Relaxed structures from a DFT study of Ag at the Σ27 (115)[1-10] symmetric tilt grain boundary in fcc Cu

They can include metastable forms and reference structures, such as a clean host or a free molecule. Learned potentials proposed many of the starting structures, and made any amorphous part.

A bicrystal and its third vector (AgCu215), relaxed in r2SCAN:
216
Lattice="7.5851 0 0 0 13.1378 0.0045 0 0.0086 25.0418" pbc="T T T"
Cu 2.516 7.589 0.287
Cu 5.045 7.589 0.287
Cu 7.573 7.59 0.288
Cu 1.252 2.961 0.716
Cu 3.78 2.961 0.716
Cu 6.309 2.961 0.716
Cu 1.252 5.525 1.015
Cu 3.781 5.524 1.015
Cu 6.309 5.524 1.015
Cu 2.516 10.693 0.964
Cu 5.045 10.693 0.965
Cu 7.573 10.692 0.965
Cu 1.252 12.778 1.393
Cu 3.78 12.779 1.391
Cu 6.309 12.778 1.393
Cu 1.253 8.706 2.068
Cu 3.781 8.706 2.067
Cu 6.309 8.706 2.068
Cu 2.516 1.589 2.28
Cu 5.045 1.59 2.28
Cu 7.573 1.589 2.281
Cu 2.517 4.095 2.637
Cu 5.045 4.095 2.637
Cu 7.573 4.094 2.637
Cu 2.517 6.677 3.031
Cu 5.045 6.677 3.031
Cu 7.574 6.676 3.03
Cu 1.253 10.966 3.093
Cu 3.781 10.966 3.091
Cu 6.309 10.966 3.093
Cu 1.253 0.126 3.815
Cu 3.781 0.127 3.81
Cu 6.31 0.126 3.815
Cu 1.253 2.538 4.232
Cu 3.781 2.539 4.23
Cu 6.31 2.538 4.232
Cu 2.519 9.147 4.208
Cu 5.044 9.147 4.208
Cu 7.574 9.145 4.207
Cu 1.254 4.975 4.615
Cu 3.782 4.976 4.615
Cu 6.31 4.976 4.615
Cu 2.522 11.616 5.162
Cu 5.042 11.616 5.162
Cu 7.574 11.614 5.162
Cu 1.255 7.337 5.266
Cu 3.782 7.339 5.269
Cu 6.31 7.338 5.266
Cu 2.523 0.892 5.813
Cu 5.041 0.892 5.813
Cu 7.575 0.892 5.816
Cu 2.52 3.282 6.239
Cu 5.044 3.282 6.239
Cu 7.575 3.284 6.238
Cu 1.257 9.862 6.283
Cu 3.782 9.868 6.295
Cu 6.308 9.862 6.283
Cu 2.52 5.668 6.685
Cu 5.046 5.668 6.685
Cu 7.575 5.669 6.683
Cu 1.267 12.347 7.228
Cu 6.298 12.347 7.228
Cu 3.783 12.353 7.262
Cu 2.519 8.088 7.358
Cu 5.047 8.088 7.357
Cu 7.576 8.085 7.353
Cu 1.268 1.606 7.86
Cu 3.783 1.574 7.89
Cu 6.298 1.606 7.86
Cu 1.256 4.026 8.248
Cu 6.31 4.026 8.248
Cu 3.783 4.011 8.252
Cu 7.576 10.533 8.362
Cu 2.515 10.569 8.387
Cu 5.052 10.569 8.387
Cu 1.256 6.431 8.687
Cu 3.784 6.43 8.688
Cu 6.311 6.431 8.687
Cu 1.256 8.702 9.454
Cu 3.784 8.715 9.453
Cu 6.311 8.702 9.454
Cu 2.573 13 9.54
Cu 4.994 13 9.54
Ag 7.576 13.008 9.556
Cu 2.515 2.462 9.86
Cu 5.053 2.463 9.86
Cu 7.576 2.52 9.868
Cu 2.521 4.957 10.2
Cu 5.047 4.957 10.2
Cu 7.577 4.975 10.204
Cu 3.784 10.94 10.55
Cu 1.27 10.889 10.577
Cu 6.298 10.889 10.577
Cu 1.26 6.867 11.137
Cu 3.784 6.867 11.132
Cu 6.309 6.867 11.137
Cu 3.784 1.107 11.532
Cu 1.269 1.154 11.59
Cu 6.299 1.155 11.59
Cu 2.524 8.924 11.609
Cu 5.044 8.924 11.609
Cu 7.577 8.917 11.613
Cu 1.256 3.647 11.794
Cu 3.784 3.621 11.781
Cu 6.313 3.647 11.794
Cu 2.515 12.196 12.246
Cu 5.053 12.196 12.246
Cu 7.577 12.188 12.27
Cu 2.524 5.556 12.829
Cu 5.045 5.556 12.829
Cu 7.577 5.564 12.834
Cu 1.257 10.206 13.23
Cu 3.784 10.215 13.225
Cu 6.311 10.206 13.23
Cu 2.521 2.509 13.521
Cu 5.048 2.509 13.521
Cu 7.577 2.511 13.524
Cu 1.257 7.623 13.556
Cu 3.784 7.626 13.552
Cu 6.311 7.623 13.556
Cu 1.257 0.407 13.945
Cu 3.785 0.407 13.925
Cu 6.312 0.407 13.945
Cu 1.256 4.479 14.63
Cu 3.784 4.478 14.631
Cu 6.312 4.479 14.63
Cu 2.52 11.583 14.801
Cu 5.048 11.583 14.801
Cu 7.577 11.579 14.806
Cu 2.521 9.081 15.159
Cu 5.047 9.081 15.159
Cu 7.576 9.078 15.16
Cu 1.256 2.208 15.648
Cu 3.784 2.206 15.644
Cu 6.312 2.208 15.648
Cu 2.52 6.507 15.574
Cu 5.047 6.507 15.575
Cu 7.576 6.505 15.575
Cu 3.783 13.041 16.346
Cu 1.255 13.039 16.353
Cu 6.312 13.039 16.353
Cu 2.519 4.025 16.757
Cu 5.047 4.025 16.757
Cu 7.576 4.026 16.757
Cu 1.256 10.633 16.763
Cu 3.784 10.635 16.761
Cu 6.311 10.633 16.763
Cu 1.255 8.205 17.147
Cu 3.783 8.207 17.148
Cu 6.311 8.205 17.147
Cu 2.52 1.541 17.715
Cu 5.046 1.541 17.715
Cu 7.576 1.541 17.716
Cu 1.254 5.843 17.795
Cu 3.782 5.844 17.795
Cu 6.311 5.843 17.795
Cu 2.52 12.272 18.355
Cu 5.046 12.272 18.355
Cu 7.575 12.271 18.356
Cu 1.254 3.302 18.818
Cu 3.782 3.302 18.818
Cu 6.311 3.302 18.818
Cu 2.519 9.891 18.778
Cu 5.046 9.891 18.778
Cu 7.575 9.89 18.778
Cu 2.518 7.508 19.218
Cu 5.046 7.508 19.218
Cu 7.574 7.507 19.217
Cu 1.254 0.798 19.8
Cu 3.782 0.798 19.8
Cu 6.311 0.798 19.8
Cu 2.517 5.087 19.872
Cu 5.046 5.087 19.872
Cu 7.574 5.086 19.872
Cu 1.254 11.581 20.424
Cu 3.782 11.581 20.425
Cu 6.31 11.581 20.424
Cu 1.253 9.146 20.79
Cu 3.781 9.147 20.79
Cu 6.31 9.146 20.79
Cu 2.517 2.596 20.886
Cu 5.046 2.596 20.886
Cu 7.574 2.596 20.886
Cu 1.253 6.732 21.216
Cu 3.781 6.732 21.216
Cu 6.31 6.732 21.216
Cu 2.517 0.147 22.041
Cu 5.046 0.147 22.041
Cu 7.574 0.147 22.041
Cu 1.253 4.44 21.955
Cu 3.781 4.44 21.955
Cu 6.31 4.44 21.955
Cu 2.517 10.695 22.393
Cu 5.045 10.695 22.393
Cu 7.574 10.695 22.393
Cu 2.517 8.196 22.74
Cu 5.045 8.196 22.74
Cu 7.573 8.196 22.74
Cu 1.252 2.191 23.025
Cu 3.781 2.191 23.025
Cu 6.309 2.191 23.025
Cu 1.252 6.265 23.65
Cu 3.78 6.265 23.65
Cu 6.309 6.265 23.65
Cu 1.252 12.093 24.035
Cu 3.781 12.093 24.034
Cu 6.309 12.093 24.035
Cu 2.516 4.19 24.092
Cu 5.045 4.19 24.092
Cu 7.573 4.191 24.092
Cu 1.252 9.551 24.308
Cu 3.781 9.551 24.308
Cu 6.309 9.551 24.308
Cu 2.516 1.012 24.764
Cu 5.045 1.012 24.764
Cu 7.573 1.012 24.765

A bicrystal and its third vector (Cu216), relaxed in r2SCAN:
216
Lattice="7.5851 0 0 0 13.1378 0 0 0 24.9988" pbc="T T T"
Cu 0 7.56 0.286
Cu 2.528 7.56 0.286
Cu 5.057 7.56 0.286
Cu 1.264 2.947 0.717
Cu 3.793 2.947 0.717
Cu 6.321 2.947 0.717
Cu 1.264 5.498 1.005
Cu 3.793 5.498 1.005
Cu 6.321 5.498 1.005
Cu 0 10.709 0.962
Cu 2.528 10.709 0.962
Cu 5.057 10.709 0.962
Cu 1.264 12.788 1.394
Cu 3.793 12.788 1.394
Cu 6.321 12.788 1.394
Cu 1.264 8.717 2.042
Cu 3.793 8.717 2.042
Cu 6.321 8.717 2.042
Cu 0 1.59 2.289
Cu 2.528 1.59 2.289
Cu 5.057 1.59 2.289
Cu 0 4.088 2.638
Cu 2.528 4.088 2.638
Cu 5.057 4.088 2.638
Cu 0 6.676 3.006
Cu 2.528 6.676 3.006
Cu 5.057 6.676 3.006
Cu 1.264 10.973 3.095
Cu 3.793 10.973 3.095
Cu 6.321 10.973 3.095
Cu 1.264 0.13 3.821
Cu 3.793 0.13 3.821
Cu 6.321 0.13 3.821
Cu 1.264 2.54 4.241
Cu 3.793 2.54 4.241
Cu 6.321 2.54 4.241
Cu 0 9.139 4.18
Cu 2.528 9.139 4.18
Cu 5.057 9.139 4.18
Cu 1.264 4.974 4.609
Cu 3.793 4.974 4.609
Cu 6.321 4.974 4.609
Cu 1.264 7.332 5.243
Cu 3.793 7.332 5.243
Cu 6.321 7.332 5.243
Cu 0 11.625 5.173
Cu 2.528 11.625 5.173
Cu 5.057 11.625 5.173
Cu 0 0.901 5.822
Cu 2.528 0.901 5.822
Cu 5.057 0.901 5.822
Cu 0 3.284 6.25
Cu 2.528 3.284 6.25
Cu 5.057 3.284 6.25
Cu 1.264 9.853 6.25
Cu 3.793 9.853 6.25
Cu 6.321 9.853 6.25
Cu 0 5.668 6.677
Cu 2.528 5.668 6.677
Cu 5.057 5.668 6.677
Cu 0 8.081 7.326
Cu 2.528 8.081 7.326
Cu 5.057 8.081 7.326
Cu 1.264 12.374 7.257
Cu 3.793 12.374 7.257
Cu 6.321 12.374 7.257
Cu 1.264 1.595 7.89
Cu 3.793 1.595 7.89
Cu 6.321 1.595 7.89
Cu 1.264 4.029 8.259
Cu 3.793 4.029 8.259
Cu 6.321 4.029 8.259
Cu 0 10.567 8.319
Cu 2.528 10.567 8.319
Cu 5.057 10.567 8.319
Cu 1.264 6.439 8.678
Cu 3.793 6.439 8.678
Cu 6.321 6.439 8.678
Cu 1.264 8.734 9.405
Cu 3.793 8.734 9.405
Cu 6.321 8.734 9.405
Cu 0 13.031 9.493
Cu 2.528 13.031 9.493
Cu 5.057 13.031 9.493
Cu 0 2.481 9.862
Cu 2.528 2.481 9.862
Cu 5.057 2.481 9.862
Cu 0 4.979 10.211
Cu 2.528 4.979 10.211
Cu 5.057 4.979 10.211
Cu 1.264 10.99 10.458
Cu 3.793 10.99 10.458
Cu 6.321 10.99 10.458
Cu 1.264 6.918 11.105
Cu 3.793 6.918 11.105
Cu 6.321 6.918 11.105
Cu 1.264 1.071 11.495
Cu 3.793 1.071 11.495
Cu 6.321 1.071 11.495
Cu 0 8.998 11.538
Cu 2.528 8.998 11.538
Cu 5.057 8.998 11.538
Cu 1.264 3.621 11.782
Cu 3.793 3.621 11.782
Cu 6.321 3.621 11.782
Cu 0 12.147 12.213
Cu 2.528 12.147 12.213
Cu 5.057 12.147 12.213
Cu 0 5.578 12.786
Cu 2.528 5.578 12.786
Cu 5.057 5.578 12.786
Cu 1.264 10.19 13.216
Cu 3.793 10.19 13.216
Cu 6.321 10.19 13.216
Cu 0 2.429 13.461
Cu 2.528 2.429 13.461
Cu 5.057 2.429 13.461
Cu 1.264 7.64 13.504
Cu 3.793 7.64 13.504
Cu 6.321 7.64 13.504
Cu 1.264 0.349 13.894
Cu 3.793 0.349 13.894
Cu 6.321 0.349 13.894
Cu 1.264 4.421 14.541
Cu 3.793 4.421 14.541
Cu 6.321 4.421 14.541
Cu 0 11.548 14.788
Cu 2.528 11.548 14.788
Cu 5.057 11.548 14.788
Cu 0 9.05 15.137
Cu 2.528 9.05 15.137
Cu 5.057 9.05 15.137
Cu 0 6.462 15.506
Cu 2.528 6.462 15.506
Cu 5.057 6.462 15.506
Cu 1.264 2.165 15.594
Cu 3.793 2.165 15.594
Cu 6.321 2.165 15.594
Cu 1.264 13.008 16.321
Cu 3.793 13.008 16.321
Cu 6.321 13.008 16.321
Cu 0 3.998 16.679
Cu 2.528 3.998 16.679
Cu 5.057 3.998 16.679
Cu 1.264 10.598 16.74
Cu 3.793 10.598 16.74
Cu 6.321 10.598 16.74
Cu 1.264 8.164 17.109
Cu 3.793 8.164 17.109
Cu 6.321 8.164 17.109
Cu 0 1.513 17.673
Cu 2.528 1.513 17.673
Cu 5.057 1.513 17.673
Cu 1.264 5.805 17.742
Cu 3.793 5.805 17.742
Cu 6.321 5.805 17.742
Cu 0 12.237 18.322
Cu 2.528 12.237 18.322
Cu 5.057 12.237 18.322
Cu 1.264 3.284 18.749
Cu 3.793 3.284 18.749
Cu 6.321 3.284 18.749
Cu 0 9.853 18.749
Cu 2.528 9.853 18.749
Cu 5.057 9.853 18.749
Cu 0 7.469 19.176
Cu 2.528 7.469 19.176
Cu 5.057 7.469 19.176
Cu 1.264 0.763 19.756
Cu 3.793 0.763 19.756
Cu 6.321 0.763 19.756
Cu 0 5.056 19.826
Cu 2.528 5.056 19.826
Cu 5.057 5.056 19.826
Cu 1.264 11.543 20.39
Cu 3.793 11.543 20.39
Cu 6.321 11.543 20.39
Cu 0 2.571 20.819
Cu 2.528 2.571 20.819
Cu 5.057 2.571 20.819
Cu 1.264 9.109 20.758
Cu 3.793 9.109 20.758
Cu 6.321 9.109 20.758
Cu 1.264 6.699 21.177
Cu 3.793 6.699 21.177
Cu 6.321 6.699 21.177
Cu 1.264 4.404 21.904
Cu 3.793 4.404 21.904
Cu 6.321 4.404 21.904
Cu 0 0.107 21.993
Cu 2.528 0.107 21.993
Cu 5.057 0.107 21.993
Cu 0 10.657 22.361
Cu 2.528 10.657 22.361
Cu 5.057 10.657 22.361
Cu 0 8.159 22.71
Cu 2.528 8.159 22.71
Cu 5.057 8.159 22.71
Cu 1.264 2.148 22.957
Cu 3.793 2.148 22.957
Cu 6.321 2.148 22.957
Cu 1.264 6.22 23.604
Cu 3.793 6.22 23.604
Cu 6.321 6.22 23.604
Cu 0 4.14 24.037
Cu 2.528 4.14 24.037
Cu 5.057 4.14 24.037
Cu 1.264 12.067 23.994
Cu 3.793 12.067 23.994
Cu 6.321 12.067 23.994
Cu 1.264 9.516 24.282
Cu 3.793 9.516 24.282
Cu 6.321 9.516 24.282
Cu 0 0.991 24.712
Cu 2.528 0.991 24.712
Cu 5.057 0.991 24.712

A bicrystal and its third vector (AgCu71), relaxed in r2SCAN:
72
Lattice="2.5284 0 0.0001 0 13.1378 0.0105 0.0006 0.0199 25.1114" pbc="T T T"
Cu 2.527 7.598 0.259
Cu 1.262 2.968 0.71
Cu 2.527 10.681 0.943
Cu 1.262 5.536 1.01
Cu 1.263 12.769 1.378
Cu 1.262 8.69 2.053
Cu 2.527 1.586 2.266
Cu 2.527 4.096 2.63
Cu 2.527 6.674 3.041
Cu 1.263 10.952 3.065
Cu 1.262 0.115 3.793
Cu 1.262 2.532 4.215
Cu 2.527 9.136 4.195
Cu 1.262 4.975 4.612
Cu 2.527 11.592 5.128
Cu 1.263 7.341 5.283
Cu 2.527 0.878 5.791
Cu 2.527 3.281 6.217
Cu 1.263 9.849 6.282
Cu 2.527 5.667 6.685
Cu 1.263 12.308 7.189
Cu 2.527 8.085 7.384
Cu 1.262 1.61 7.826
Cu 1.263 4.017 8.233
Cu 2.527 10.509 8.401
Cu 1.263 6.418 8.693
Cu 1.263 8.666 9.509
Ag 2.526 12.974 9.586
Cu 2.527 2.499 9.867
Cu 2.527 4.948 10.189
Cu 1.263 10.806 10.678
Cu 1.263 6.812 11.17
Cu 1.262 1.207 11.665
Cu 2.527 8.844 11.695
Cu 1.263 3.665 11.804
Cu 2.528 12.212 12.315
Cu 2.527 5.541 12.884
Cu 1.264 10.204 13.27
Cu 2.528 2.581 13.581
Cu 1.263 7.599 13.629
Cu 1.264 0.45 13.997
Cu 1.263 4.531 14.722
Cu 0 11.602 14.838
Cu 2.528 9.099 15.208
Cu 1.263 2.24 15.702
Cu 2.528 6.54 15.668
Cu 1.265 13.063 16.394
Cu 2.528 4.045 16.837
Cu 1.264 10.66 16.805
Cu 1.263 8.238 17.211
Cu 2.528 1.562 17.764
Cu 1.263 5.869 17.865
Cu 2.528 12.297 18.4
Cu 2.528 9.918 18.826
Cu 1.264 3.313 18.889
Cu 2.527 7.534 19.277
Cu 1.264 0.822 19.849
Cu 2.528 5.105 19.933
Cu 1.264 11.605 20.47
Cu 1.263 9.171 20.838
Cu 2.528 2.612 20.954
Cu 1.263 6.753 21.27
Cu 1.264 4.462 22.015
Cu 2.528 0.171 22.088
Cu 2.528 10.72 22.438
Cu 2.528 8.22 22.786
Cu 1.264 2.212 23.092
Cu 1.264 6.29 23.701
Cu 1.264 12.119 24.084
Cu 2.528 4.217 24.154
Cu 1.263 9.579 24.348
Cu 2.528 1.036 24.831

A bicrystal and its third vector (Cu72), relaxed in r2SCAN:
72
Lattice="2.5284 0 0 0 13.1378 0 0 0 24.9836" pbc="T T T"
Cu 0 7.561 0.282
Cu 1.264 2.949 0.717
Cu 1.264 5.498 1.005
Cu 0 10.709 0.962
Cu 1.264 12.788 1.397
Cu 1.264 8.715 2.039
Cu 0 1.591 2.289
Cu 0 4.086 2.637
Cu 0 6.674 3.008
Cu 1.264 10.973 3.094
Cu 1.264 0.131 3.82
Cu 1.264 2.54 4.239
Cu 0 9.14 4.177
Cu 1.264 4.973 4.607
Cu 1.264 7.332 5.24
Cu 0 11.626 5.17
Cu 0 0.901 5.819
Cu 0 3.284 6.246
Cu 1.264 9.853 6.246
Cu 0 5.668 6.673
Cu 0 8.081 7.321
Cu 1.264 12.375 7.251
Cu 1.264 1.596 7.885
Cu 1.264 4.029 8.253
Cu 0 10.567 8.314
Cu 1.264 6.438 8.672
Cu 1.264 8.733 9.398
Cu 0 13.032 9.484
Cu 0 2.483 9.855
Cu 0 4.977 10.203
Cu 1.264 10.991 10.453
Cu 1.264 6.918 11.095
Cu 1.264 1.071 11.487
Cu 0 8.998 11.53
Cu 1.264 3.62 11.775
Cu 0 12.146 12.209
Cu 0 5.577 12.774
Cu 1.264 10.189 13.209
Cu 0 2.429 13.454
Cu 1.264 7.64 13.497
Cu 1.264 0.349 13.889
Cu 1.264 4.422 14.531
Cu 0 11.546 14.781
Cu 0 9.052 15.129
Cu 0 6.463 15.5
Cu 1.264 2.164 15.586
Cu 1.264 13.007 16.312
Cu 0 3.998 16.669
Cu 1.264 10.598 16.731
Cu 1.264 8.164 17.099
Cu 0 1.512 17.662
Cu 1.264 5.806 17.732
Cu 0 12.237 18.311
Cu 1.264 3.284 18.738
Cu 0 9.853 18.738
Cu 0 7.47 19.165
Cu 1.264 0.763 19.743
Cu 0 5.057 19.813
Cu 1.264 11.542 20.376
Cu 1.264 9.108 20.744
Cu 0 2.571 20.806
Cu 1.264 6.699 21.164
Cu 1.264 4.405 21.89
Cu 0 0.106 21.975
Cu 0 10.655 22.347
Cu 0 8.16 22.695
Cu 1.264 2.146 22.944
Cu 1.264 6.219 23.587
Cu 0 4.14 24.022
Cu 1.264 12.067 23.979
Cu 1.264 9.517 24.267
Cu 0 0.992 24.701
